Relaxed structures: Im-3m V(110) on P213 CoSi(100)

6 cells of V(110) on 2 of CoSi(100), with [1-10] along [010]; the film is strained by +3.9% and −2.1% in the plane and −1.8% along its normal. The learned potential PET-MAD placed the film on the substrate, for up to three pairs of terminations. DFT then relaxed up to 6 Å on each side of the interface, with the rest of the substrate held and the rest of the film rigid, and the same atoms of each slab alone.

The interface (Co24Si24V36), relaxed in r2SCAN+rVV10:
84
Lattice="4.3759 0 0 0 8.7518 0 0 0 38.4" pbc="T T F"
Si 2.671 2.561 7.329
Si 2.671 6.937 7.329
Co 0.473 1.757 7.395
Co 0.473 6.132 7.395
Si 0.418 3.941 7.971
Si 0.418 8.317 7.971
Co 2.644 0.418 8.205
Co 2.644 4.793 8.205
Si 3.968 1.772 9.471
Co 1.739 2.651 9.484
Si 3.968 6.148 9.471
Co 1.739 7.027 9.484
Si 1.769 0.405 10.285
Si 1.769 4.781 10.285
Co 3.916 3.902 10.365
Co 3.916 8.278 10.365
Co 0.455 1.722 11.617
Co 0.455 6.098 11.617
Si 2.596 2.591 11.658
Si 2.596 6.967 11.658
Co 2.644 0.456 12.518
Si 0.41 3.966 12.472
Co 2.644 4.832 12.518
Si 0.41 8.342 12.472
Si 3.966 1.778 13.84
Co 1.732 2.644 13.794
Si 3.966 6.154 13.84
Co 1.732 7.019 13.794
Si 1.781 0.41 14.652
Co 3.915 3.917 14.703
Si 1.774 4.785 14.652
Co 3.92 8.288 14.696
Co 0.466 1.722 15.979
Si 2.613 2.59 16.043
Co 0.455 6.092 15.981
Si 2.601 6.969 16.04
Si 0.401 3.951 16.833
Si 0.422 8.327 16.81
Co 2.668 0.448 16.87
Co 2.637 4.834 16.88
Co 1.723 2.64 18.175
Co 1.681 7.033 18.183
Si 3.878 6.139 18.346
Si 3.992 1.752 18.36
Si 1.763 0.45 18.966
Co 3.844 3.918 19.029
Si 1.675 4.812 18.972
Co 3.941 8.302 19.022
V 0.541 6.181 20.749
V 2.865 1.805 20.776
V 2.576 7.553 20.841
V 0.816 3.204 20.852
V 0.467 0.375 21.073
V 2.94 4.757 21.098
V 2.77 0.294 22.961
V 0.653 1.777 23.021
V 2.864 3.197 22.992
V 0.636 4.671 22.977
V 2.753 6.157 23.019
V 0.538 7.574 22.985
V 0.621 0.267 25.013
V 2.822 1.724 25.024
V 0.625 3.191 25.021
V 2.787 4.643 25.017
V 0.583 6.106 25.027
V 2.784 7.571 25.015
V 2.799 0.262 27.055
V 0.611 1.721 27.055
V 2.799 3.18 27.055
V 0.611 4.638 27.055
V 2.799 6.097 27.055
V 0.611 7.556 27.055
V 0.612 0.256 29.157
V 2.8 1.714 29.157
V 0.612 3.173 29.157
V 2.8 4.631 29.157
V 0.612 6.09 29.157
V 2.8 7.549 29.157
V 2.803 0.253 31.092
V 0.616 1.711 31.092
V 2.803 3.17 31.092
V 0.616 4.629 31.092
V 2.803 6.087 31.092
V 0.616 7.546 31.092

The strained slab of Im-3m V(110) alone (V36), relaxed in r2SCAN+rVV10:
36
Lattice="4.3759 0 0 0 8.7518 0 0 0 24" pbc="T T F"
V 0.61 0.286 7.015
V 2.798 1.745 7.015
V 0.61 3.204 7.015
V 2.798 4.662 7.015
V 0.61 6.121 7.015
V 2.798 7.58 7.015
V 2.798 0.289 8.963
V 0.61 1.747 8.963
V 2.798 3.206 8.963
V 0.61 4.665 8.963
V 2.798 6.123 8.963
V 0.61 7.582 8.963
V 0.61 0.292 11.03
V 2.798 1.75 11.03
V 0.61 3.209 11.03
V 2.798 4.667 11.03
V 0.61 6.126 11.03
V 2.798 7.585 11.03
V 2.798 0.29 13.024
V 0.61 1.749 13.024
V 2.798 3.207 13.024
V 0.61 4.666 13.024
V 2.798 6.125 13.024
V 0.61 7.583 13.024
V 0.611 0.283 15.125
V 2.799 1.742 15.125
V 0.611 3.2 15.125
V 2.799 4.659 15.125
V 0.611 6.118 15.125
V 2.799 7.576 15.125
V 2.802 0.28 17.061
V 0.615 1.739 17.061
V 2.802 3.198 17.061
V 0.615 4.656 17.061
V 2.802 6.115 17.061
V 0.615 7.574 17.061
